Relaxed surfaces of CdSnAs2 (R-3m)

Miller indices refer to the conventional cell with roughly a = 4.0 Å, c = 19.6 Å. A slab's termination, or an adsorbate's site, needn't be the most stable one. Unless it was free, the lattice is the bulk crystal's, which may come from another functional.

A (10-14) slab (12 As, 6 Cd and 6 Sn atoms), relaxed in r2SCAN+rVV10:
24
Lattice="3.9733 0 0 0 8.0146 0 0 0 28.5132" pbc="T T F"
As 0 0.06 7.13
As 0 4.04 7.184
Cd 1.987 2.057 7.263
Sn 1.987 6.031 7.359
Sn 0 0.068 9.889
Cd 0 4.032 9.928
As 1.987 1.998 10.131
As 1.987 6.126 10.081
As 0 3.978 12.794
As 0 0.047 12.897
Sn 1.987 1.998 12.891
Cd 1.987 6.035 12.878
Cd 0 0.01 15.636
Sn 0 4.047 15.622
As 1.987 5.998 15.616
As 1.987 2.067 15.72
As 0 4.047 18.382
As 0 7.933 18.432
Cd 1.987 2.013 18.585
Sn 1.987 5.976 18.624
Sn 0 0.014 21.154
As 1.987 2.004 21.329
Cd 0 3.988 21.25
As 1.987 5.985 21.383

A (11-26) slab (14 As, 7 Cd and 7 Sn atoms), relaxed in r2SCAN+rVV10 with the first 12 atoms held:
28
Lattice="6.8819 0 0 2.294 7.6793 0 0 0 25.4422" pbc="T T F"
Cd 5.735 2.54 10.59
Sn 6.882 6.38 10.59
As 6.882 0.086 11.428
As 8.029 3.966 11.452
Cd 2.294 1.512 12.29
Sn 3.441 5.352 12.29
As 5.735 6.738 13.128
As 4.588 2.938 13.152
Cd 5.735 0.484 13.99
Sn 6.882 4.324 13.99
As 2.294 5.71 14.828
As 1.147 1.91 14.852
Sn 4.623 0.728 7.115
Cd 6.112 4.482 7.526
As 8.126 6.116 8.019
As 6.831 2.02 8.06
Cd 2.216 3.565 8.931
Sn 3.448 7.427 9.058
As 3.409 1.128 9.54
As 4.528 4.989 9.59
Cd 4.485 7.071 15.64
Sn 3.451 3.422 15.925
As 4.29 0.873 16.281
As 5.795 4.668 16.507
Sn 7.18 2.529 17.323
Cd 8.384 5.967 17.619
As 5.464 0.759 18.339
As 2.412 3.632 18.41

A (10-11) slab (20 As, 10 Cd and 10 Sn atoms), relaxed in r2SCAN+rVV10 with the first 20 atoms held:
40
Lattice="6.9604 0 0 -2.2681 7.616 0 0 0 30.485" pbc="T T F"
Sn 3.48 1.036 11.431
Sn 2.346 4.844 11.431
As 4.632 3.452 12.282
As 3.498 7.26 12.282
Cd 0 2.073 13.126
Cd -1.134 5.881 13.126
As 2.329 0.694 13.969
As 1.195 4.502 13.969
Sn 3.48 3.109 14.821
Sn 2.346 6.917 14.821
As 5.766 1.717 15.672
As 4.632 5.525 15.672
Cd 1.134 0.338 16.516
Cd 0 4.146 16.516
As 2.329 2.766 17.359
As 1.195 6.574 17.359
Sn 4.614 1.374 18.21
Sn 3.48 5.182 18.21
As 5.766 3.79 19.062
As 4.632 7.598 19.062
As 2.224 0.272 6.566
As -0.305 3.785 7.183
Sn 1.92 2.562 7.907
Cd 4.891 6.903 7.968
Sn 0.953 5.95 8.079
As 3.336 4.817 8.616
Cd 5.753 3.719 9.754
As 6.212 0.732 10.023
As 1.216 2.204 10.461
As 0.133 6.201 10.583
Cd 1.162 2.424 19.848
Cd 0.014 6.228 19.885
As 3.417 1.026 20.862
As 2.282 4.833 20.859
Sn 4.667 3.468 21.543
Sn 3.532 7.273 21.546
Cd 1.672 0.54 22.74
Cd 0.56 4.283 22.741
As -1.699 5.717 23.122
As 6.35 1.901 23.173

A (01-12) slab (10 As, 5 Cd and 5 Sn atoms), relaxed in r2SCAN+rVV10:
20
Lattice="3.9733 0 0 0 6.9604 0 0 0 30.6083" pbc="T T F"
As 0 0.226 7.151
Cd 0 5.063 8.649
Sn 1.987 1.144 8.758
As 0 2.805 9.942
As 1.987 6.121 10.533
Cd 1.987 3.526 11.925
Sn 0 6.945 12.213
As 1.987 1.336 13.612
As 0 4.724 13.706
Cd 0 2.424 15.304
Sn 1.987 5.904 15.304
As 0 0.124 16.903
As 1.987 3.512 16.997
Sn 0 4.864 18.396
Cd 1.987 1.322 18.684
As 1.987 5.688 20.075
As 0 2.044 20.666
Sn 1.987 3.704 21.85
Cd 0 6.746 21.96
As 0 4.623 23.458
